Relaxed structures: Fm-3m Au(111) on Pm-3m Ti3InN(111)

4 cells of Au(111) on 1 of Ti3InN(111), with [1-10] along [10-1]; the film is strained by +1.6% and +1.6% in the plane and −2.2% along its normal. The learned potential PET-MAD placed the film on the substrate, for up to three pairs of terminations. DFT then relaxed up to 6 Å on each side of the interface, with the rest of the substrate held and the rest of the film rigid, and the same atoms of each slab alone.

The interface (Au20In5N5Ti15), relaxed in r2SCAN+rVV10:
45
Lattice="5.9093 0 0 -2.9547 5.1177 0 0 0 35.84" pbc="T T F"
N 0.002 0.005 6.893
Ti 1.501 0.871 7.674
Ti 4.408 0.872 7.67
Ti 2.956 3.39 7.668
In 0.003 3.419 7.778
N 2.956 1.711 8.954
In 0.004 0.008 10.209
Ti 2.959 0.003 10.17
Ti -1.474 2.563 10.164
Ti 1.478 2.565 10.174
N 0 3.414 11.366
Ti 0 1.706 12.573
In 2.955 1.706 12.573
Ti -1.477 4.265 12.573
Ti 1.477 4.265 12.573
N 5.905 0.001 13.791
Ti 1.481 0.86 14.961
Ti 4.413 0.861 14.963
In -0.006 3.413 15.015
Ti 2.948 3.401 14.961
N 2.941 1.71 16.191
Ti 2.94 0.005 17.377
In 5.895 0.004 17.369
Ti 1.469 2.559 17.385
Ti 4.417 2.562 17.377
Au -0.007 1.745 19.605
Au 2.948 1.705 19.563
Au -1.45 4.244 19.607
Au 1.435 4.245 19.605
Au 1.467 0.854 21.959
Au 4.423 0.853 21.957
Au -0.01 3.412 21.979
Au 2.944 3.413 21.959
Au 2.927 0.01 24.278
Au 5.882 0.01 24.278
Au 1.45 2.569 24.278
Au 4.405 2.569 24.278
Au -0.027 1.713 26.59
Au 2.928 1.713 26.59
Au -1.504 4.271 26.59
Au 1.45 4.271 26.59
Au 1.451 0.861 28.956
Au 4.406 0.861 28.956
Au -0.026 3.42 28.956
Au 2.929 3.42 28.956

The strained slab of Fm-3m Au(111) alone (Au20), relaxed in r2SCAN+rVV10:
20
Lattice="5.9093 0 0 -2.9547 5.1177 0 0 0 22.4" pbc="T T F"
Au -0.009 1.706 6.565
Au 2.945 1.706 6.565
Au -1.486 4.264 6.565
Au 1.468 4.265 6.565
Au 1.478 0.845 8.898
Au 4.434 0.845 8.898
Au 0.001 3.404 8.899
Au 2.956 3.404 8.898
Au 1.473 2.553 11.198
Au 4.428 2.553 11.198
Au -0.004 5.111 11.198
Au 2.95 5.111 11.198
Au -0.004 1.696 13.511
Au 2.95 1.696 13.511
Au -1.482 4.255 13.511
Au 1.473 4.255 13.511
Au 1.474 0.845 15.876
Au 4.429 0.845 15.876
Au -0.003 3.403 15.876
Au 2.951 3.403 15.876

The interface (Au20In5N5Ti15), relaxed in r2SCAN+rVV10:
45
Lattice="5.9093 0 0 -2.9547 5.1177 0 0 0 35.84" pbc="T T F"
In 2.972 1.718 7.053
Ti 0.015 1.659 7.475
Ti -1.512 4.305 7.484
Ti 1.537 4.296 7.467
N -0.004 0.007 8.686
Ti 1.508 0.877 9.777
Ti 4.402 0.878 9.785
In 0.006 3.42 9.841
Ti 2.96 3.38 9.781
N 2.955 1.707 11.026
In 0 0 12.199
Ti 2.955 0 12.199
Ti -1.477 2.559 12.199
Ti 1.477 2.559 12.199
N -0.003 3.413 13.41
Ti -0.008 1.716 14.637
In 2.947 1.709 14.608
Ti -1.476 4.262 14.64
Ti 1.463 4.264 14.637
N 5.901 0.003 15.825
Ti 1.383 0.815 17.092
Ti 4.5 0.811 17.079
In -0.014 3.417 17.074
Ti 2.938 3.509 17.091
N 2.943 1.71 17.579
Au -0.025 1.688 19.389
Au -1.531 4.292 19.392
Au 1.478 4.29 19.389
Au 2.931 1.715 19.727
Au -1.448 2.576 21.838
Au 1.435 2.579 21.844
Au -0.004 5.076 21.838
Au 2.952 5.114 21.806
Au 1.491 0.84 24.148
Au 4.446 0.84 24.148
Au 0.014 3.399 24.148
Au 2.969 3.399 24.148
Au 0.017 1.691 26.461
Au 2.972 1.691 26.461
Au -1.46 4.25 26.461
Au 1.495 4.25 26.461
Au -1.461 2.546 28.826
Au 1.494 2.546 28.826
Au -2.938 5.104 28.826
Au 0.016 5.104 28.826
